Relaxed point defects in Mg5Zn2O7 (C2/m)

Each is one defect in a periodic cell, named by the atoms that it adds and removes. Nearby atoms may have rearranged, and its site needn't be the most stable one. Unless it was free, the lattice is the bulk crystal's, which may come from another functional.

One interstitial F atom (FMg30O42Zn12, charge -1), loosely relaxed in r2SCAN:
85
Lattice="-9.4516 0 -0.0078 -3.7861 6.3294 -6.6148 -3.7861 -6.3294 -6.6148" pbc="T T T"
Mg -7.577 -0.003 -13.219
O -15.179 -0.001 -12.314
Mg -10.412 -0.009 -12.291
O -8.555 -0.076 -11.343
Zn -13.238 -0.036 -11.345
Mg -11.352 -2.114 -10.421
O -6.563 -2.128 -10.396
O -11.254 -0.058 -10.394
Mg -6.675 -0.05 -10.391
Mg -11.327 2.076 -10.398
O -6.919 1.887 -10.312
Mg -14.183 -2.105 -9.46
O -9.504 -2.143 -9.43
O -14.256 -0.004 -9.439
Mg -9.44 -0.005 -9.445
Mg -14.156 2.078 -9.403
O -9.568 2.123 -9.414
O -12.321 -2.111 -8.597
Zn -12.271 -4.193 -8.517
O -7.555 -4.216 -8.512
Zn -7.567 -2.134 -8.504
O -7.593 -0.083 -8.467
Zn -12.278 -0.008 -8.535
O -12.305 2.099 -8.508
Zn -7.597 2.094 -8.497
Zn -12.27 4.245 -8.485
O -7.566 4.223 -8.535
Mg -10.412 -2.086 -7.578
O -10.35 0.038 -7.572
Mg -5.702 0.009 -7.559
Mg -10.423 2.11 -7.563
O -10.384 4.228 -7.55
O -10.343 -4.21 -7.541
Mg -5.654 -4.213 -7.545
O -5.644 -2.109 -7.541
O -5.652 2.122 -7.534
Mg -5.671 4.247 -7.51
Mg -3.811 -2.075 -6.659
O -13.222 -4.207 -6.638
Mg -8.473 -4.249 -6.622
O -8.514 -2.123 -6.587
Mg -8.524 -0.005 -6.621
O -3.841 0.058 -6.644
O -8.52 2.114 -6.627
Mg -3.796 2.125 -6.612
Mg -8.512 4.218 -6.643
O -3.772 4.21 -6.532
O -11.484 -1.918 -5.956
Mg -11.36 -4.232 -5.737
O -6.585 -4.21 -5.701
Mg -6.606 -2.107 -5.682
Mg -11.365 0.019 -5.726
O -6.674 0.007 -5.694
O -11.378 2.11 -5.696
Mg -6.626 2.108 -5.69
Mg -11.354 4.223 -5.68
O -6.677 4.198 -5.704
O -9.179 -4.453 -4.805
O -9.465 4.225 -4.75
Zn -4.774 -4.238 -4.729
Zn -9.368 -2.058 -4.723
O -4.74 -2.07 -4.725
O -9.451 0.01 -4.72
Zn -4.744 0.016 -4.733
Zn -9.464 2.112 -4.715
O -4.734 2.107 -4.707
Zn -4.747 4.208 -4.701
F -10.882 -3.174 -4.246
O -7.513 -2.096 -3.809
Mg -2.891 -2.064 -3.803
Mg -7.564 0.02 -3.78
O -2.783 0.011 -3.795
O -7.515 2.116 -3.816
Mg -2.844 2.109 -3.785
Mg -5.67 -2.112 -2.841
Mg -10.368 0.036 -2.798
O -5.716 0.006 -2.834
O -10.446 2.118 -2.836
Mg -5.661 2.103 -2.823
O -10.308 -1.901 -2.543
Zn -3.748 -0.008 -1.907
O -8.456 0.077 -1.885
Mg -6.601 0.014 -0.938
O -1.862 0.053 -0.885
O -4.693 -0.047 -0.072

One interstitial F atom (FMg30O42Zn12, charge +1), loosely relaxed in r2SCAN:
85
Lattice="-9.4516 0 -0.0078 -3.7861 6.3294 -6.6148 -3.7861 -6.3294 -6.6148" pbc="T T T"
O -15.178 -0.023 -12.354
Mg -10.334 -0.049 -12.431
Zn -13.368 -0.024 -11.412
O -8.53 -0.006 -11.347
F -11.13 -0.128 -10.571
Mg -11.276 2.183 -10.593
Mg -11.333 -2.228 -10.454
O -6.587 2.08 -10.457
O -6.585 -2.148 -10.418
Mg -6.654 -0.048 -10.434
Mg -14.182 -2.145 -9.488
O -9.51 -2.115 -9.471
O -14.285 -0.09 -9.519
Mg -14.244 2.043 -9.55
O -9.525 2.071 -9.467
Mg -9.382 -0.013 -9.426
O -12.37 1.538 -9.143
O -12.263 -2.147 -8.567
Zn -12.272 4.334 -8.556
Zn -12.275 -4.261 -8.543
O -7.55 -4.248 -8.539
Zn -7.541 -2.136 -8.541
O -7.555 -0.014 -8.527
Zn -7.53 2.094 -8.538
O -7.531 4.18 -8.539
Zn -12.329 -0.214 -8.384
O -12.125 2.45 -8.053
O -10.358 -4.248 -7.602
Mg -5.651 -4.242 -7.587
Mg -10.365 -2.147 -7.577
O -5.613 -2.133 -7.561
O -10.36 -0.019 -7.573
Mg -5.67 -0.026 -7.59
O -5.591 2.067 -7.575
Mg -5.628 4.165 -7.584
Mg -10.274 2.104 -7.501
O -10.288 4.239 -7.525
Mg -8.497 -4.254 -6.684
O -13.223 -4.247 -6.655
O -8.488 -2.138 -6.654
Mg -3.787 -2.168 -6.605
O -13.23 -0.019 -6.616
Mg -8.489 -0.037 -6.63
O -8.462 2.081 -6.63
Mg -8.47 4.215 -6.628
O -3.797 4.232 -6.569
Mg -13.222 6.306 -6.639
O -8.467 6.311 -6.617
Mg -3.817 2.101 -6.49
O -6.627 -4.262 -5.753
Mg -11.343 -4.242 -5.751
O -11.372 -2.136 -5.737
Mg -6.593 -2.113 -5.733
Mg -11.319 -0.02 -5.687
O -6.634 -0.032 -5.723
Mg -6.605 2.068 -5.712
Mg -11.339 4.185 -5.71
O -6.629 4.186 -5.718
O -11.33 2.082 -5.627
O -9.455 -4.269 -4.856
Zn -9.462 -2.149 -4.76
Zn -4.706 -4.249 -4.737
O -4.722 -2.149 -4.735
O -9.435 -0.045 -4.747
Zn -4.733 -0.045 -4.718
Zn -9.453 2.078 -4.723
O -4.733 2.067 -4.709
O -9.411 4.229 -4.727
Zn -4.724 4.203 -4.721
O -7.501 -2.135 -3.836
Mg -2.83 -2.134 -3.814
Mg -7.55 -0.027 -3.832
O -2.776 -0.038 -3.811
O -7.511 2.063 -3.829
Mg -2.829 2.08 -3.781
O -10.407 -2.173 -2.869
Mg -10.377 -0.027 -2.872
Mg -5.648 2.073 -2.859
Mg -5.647 -2.14 -2.83
O -5.698 -0.036 -2.846
O -10.416 2.087 -2.838
O -8.488 -0.014 -1.937
Zn -3.756 -0.036 -1.938
Mg -6.58 -0.027 -0.968
O -1.819 -0.037 -0.982

One interstitial F atom (FMg30O42Zn12, atomic moments summing to 0.9 μB), loosely relaxed in r2SCAN:
85
Lattice="-9.4516 0 -0.0078 -3.7861 6.3294 -6.6148 -3.7861 -6.3294 -6.6148" pbc="T T T"
Mg -7.565 0.005 -13.214
O -15.161 0.036 -12.296
Mg -10.404 -0.024 -12.309
O -8.576 -0.135 -11.387
Zn -13.237 0.025 -11.335
O -6.537 -2.159 -10.418
Mg -11.343 -2.096 -10.418
Mg -6.648 -0.174 -10.401
O -11.303 -0.005 -10.422
Mg -11.344 2.122 -10.405
O -7.379 1.588 -10.141
O -14.25 0.034 -9.46
Mg -9.424 0.023 -9.457
Mg -14.152 -2.102 -9.448
O -9.509 -2.13 -9.446
Mg -14.044 2.117 -9.39
O -9.627 2.139 -9.4
Zn -12.263 -4.201 -8.543
O -7.542 -4.205 -8.521
O -12.281 -2.1 -8.538
Zn -7.563 -2.139 -8.498
Zn -12.248 0.002 -8.526
O -12.288 2.116 -8.492
O -7.532 4.242 -8.544
Zn -12.25 4.258 -8.514
O -7.583 -0.138 -8.435
Zn -7.596 2.171 -8.351
O -10.324 -4.208 -7.578
Mg -5.641 -4.205 -7.571
Mg -10.37 -2.07 -7.581
O -10.352 0.023 -7.557
Mg -5.684 -0.004 -7.566
Mg -10.418 2.122 -7.561
O -5.636 2.127 -7.567
Mg -5.641 4.25 -7.56
O -5.6 -2.114 -7.529
O -10.348 4.251 -7.538
O -13.191 -4.201 -6.607
Mg -8.471 -4.212 -6.627
Mg -13.201 -2.076 -6.636
O -8.502 -2.123 -6.59
O -13.237 0.03 -6.638
Mg -8.51 -0.022 -6.61
Mg -13.226 2.124 -6.617
O -8.512 2.119 -6.609
O -13.207 4.219 -6.629
Mg -8.51 4.251 -6.614
Mg -11.259 -4.199 -5.826
O -11.341 -2.005 -5.782
O -6.624 -4.213 -5.721
Mg -6.616 -2.078 -5.693
Mg -11.318 0.04 -5.716
O -6.639 0.019 -5.694
O -11.363 2.125 -5.709
Mg -6.61 2.116 -5.679
Mg -11.328 4.223 -5.698
O -6.674 4.198 -5.73
O -9.322 -4.232 -4.763
Zn -4.861 -4.164 -4.826
Zn -9.453 -2.106 -4.715
O -4.688 -2.083 -4.721
O -9.433 0.034 -4.727
Zn -4.736 0.029 -4.737
Zn -9.452 2.125 -4.716
O -4.72 2.125 -4.729
O -9.446 4.234 -4.729
Zn -4.758 4.192 -4.73
F -11.54 -3.669 -4.044
O -7.495 -2.074 -3.804
Mg -2.814 -1.934 -3.802
Mg -7.555 0.016 -3.795
O -2.764 0.058 -3.805
O -7.503 2.122 -3.81
Mg -2.822 2.121 -3.798
Mg -5.652 -2.118 -2.838
O -10.346 -2 -2.783
Mg -10.339 0.043 -2.829
O -5.688 0.01 -2.838
O -10.413 2.126 -2.829
Mg -5.65 2.117 -2.84
O -8.464 0.048 -1.89
Zn -3.756 0.025 -1.9
Mg -6.589 0.009 -0.953
O -1.84 0.029 -0.936
O -4.704 0.008 -0.024
